Relaxed structures: Cmce Ga(001) on P-3m1 SnSe2(0001)

3 cells of Ga(001) on 4 of SnSe2(0001), with [3-10] along [11-20]; the film is strained by +1.4% and −0.8% in the plane and +0.5% along its normal. The learned potential PET-MAD placed the film on the substrate, for up to three pairs of terminations. DFT then relaxed up to 6 Å on each side of the interface, with the rest of the substrate held and the rest of the film rigid, and the same atoms of each slab alone.

The interface (Ga36Se32Sn16), relaxed in r2SCAN+rVV10:
84
Lattice="7.669 0 0 -3.8345 6.6416 0 0 0 50.4" pbc="T T F"
Se 1.925 1.112 7.449
Se 5.759 1.112 7.449
Se 0.008 4.433 7.449
Se 3.842 4.433 7.449
Sn 0.008 0.003 9.017
Sn 3.842 0.003 9.017
Sn -1.909 3.324 9.017
Sn 1.925 3.324 9.017
Se 0.005 2.217 10.591
Se 3.839 2.217 10.591
Se -1.912 5.537 10.591
Se 1.922 5.537 10.591
Se 1.917 1.107 13.624
Se 5.752 1.107 13.624
Se 0 4.428 13.624
Se 3.835 4.428 13.624
Sn 0 0 15.199
Sn 3.834 0 15.199
Sn -1.917 3.321 15.199
Sn 1.917 3.321 15.199
Se 0 2.214 16.775
Se 3.835 2.214 16.775
Se -1.917 5.535 16.775
Se 1.917 5.535 16.775
Se 1.917 1.107 19.844
Se 5.752 1.107 19.844
Se 0 4.428 19.844
Se 3.835 4.428 19.844
Sn 0 0 21.419
Sn 3.834 0 21.419
Sn -1.917 3.321 21.419
Sn 1.917 3.321 21.419
Se 0 2.214 22.995
Se 3.835 2.214 22.995
Se -1.917 5.535 22.995
Se 1.917 5.535 22.995
Se 5.781 1.077 25.852
Se 1.975 1.181 25.95
Se 0.004 4.307 25.953
Se 3.747 4.425 25.984
Sn 0.06 0.063 27.38
Sn 5.698 3.295 27.442
Sn 0.047 6.563 27.374
Sn 1.915 3.321 27.721
Se -0.054 2.08 29.227
Se -1.984 5.501 29.269
Se 3.878 2.202 29.468
Se 1.888 5.564 29.507
Ga 4.72 3.877 31.073
Ga -0.047 5.496 31.054
Ga 0.556 1.206 31.485
Ga 3.127 1.137 31.809
Ga 3.085 5.531 31.883
Ga -0.687 3.246 32.115
Ga 5.005 2.105 33.432
Ga 1.282 4.353 33.456
Ga -2.565 6.485 33.692
Ga 6.248 0.066 34.21
Ga 2.419 2.267 34.214
Ga -1.364 4.406 34.328
Ga 0.494 1.198 35.822
Ga 4.314 3.381 35.773
Ga 0.523 5.623 35.772
Ga 3.155 1.03 36.525
Ga -0.68 3.243 36.525
Ga 3.155 5.457 36.525
Ga 5.07 2.136 38.046
Ga 1.236 4.35 38.046
Ga -2.599 6.564 38.046
Ga 6.276 0.08 38.737
Ga 2.441 2.294 38.737
Ga -1.393 4.508 38.737
Ga 0.572 1.104 40.371
Ga 4.406 3.318 40.371
Ga 0.572 5.532 40.371
Ga 3.205 0.964 40.953
Ga -0.629 3.178 40.953
Ga 3.205 5.391 40.953
Ga 1.136 0.165 42.864
Ga 4.97 2.379 42.864
Ga 1.136 4.593 42.864
Ga 6.226 0.217 43.011
Ga 2.392 2.431 43.011
Ga -1.443 4.644 43.011

The strained slab of Cmce Ga(001) alone (Ga36), relaxed in r2SCAN+rVV10:
36
Lattice="7.669 0 0 -3.8345 6.6416 0 0 0 25.6" pbc="T T F"
Ga 0.938 1.599 7.132
Ga 4.773 3.813 7.132
Ga 0.938 6.027 7.133
Ga 3.429 1.508 7.154
Ga -0.406 3.721 7.155
Ga 3.429 5.936 7.154
Ga 5.091 1.997 9.129
Ga 1.256 4.21 9.13
Ga -2.578 6.424 9.129
Ga 2.473 2.134 9.662
Ga -1.362 4.348 9.662
Ga 2.473 6.562 9.662
Ga 0.499 1.198 11.284
Ga 4.334 3.412 11.284
Ga 0.499 5.626 11.284
Ga 3.144 1.03 12.001
Ga -0.69 3.244 12.001
Ga 3.144 5.458 12.001
Ga 5.06 2.136 13.522
Ga 1.226 4.35 13.522
Ga -2.609 6.564 13.522
Ga 6.265 0.08 14.213
Ga 2.431 2.294 14.213
Ga -1.404 4.508 14.213
Ga 0.562 1.104 15.848
Ga 4.396 3.318 15.848
Ga 0.561 5.532 15.848
Ga 3.195 0.964 16.429
Ga -0.64 3.178 16.429
Ga 3.195 5.392 16.429
Ga 1.125 0.166 18.34
Ga 4.96 2.38 18.34
Ga 1.125 4.593 18.34
Ga 6.216 0.217 18.487
Ga 2.381 2.431 18.487
Ga -1.453 4.645 18.487
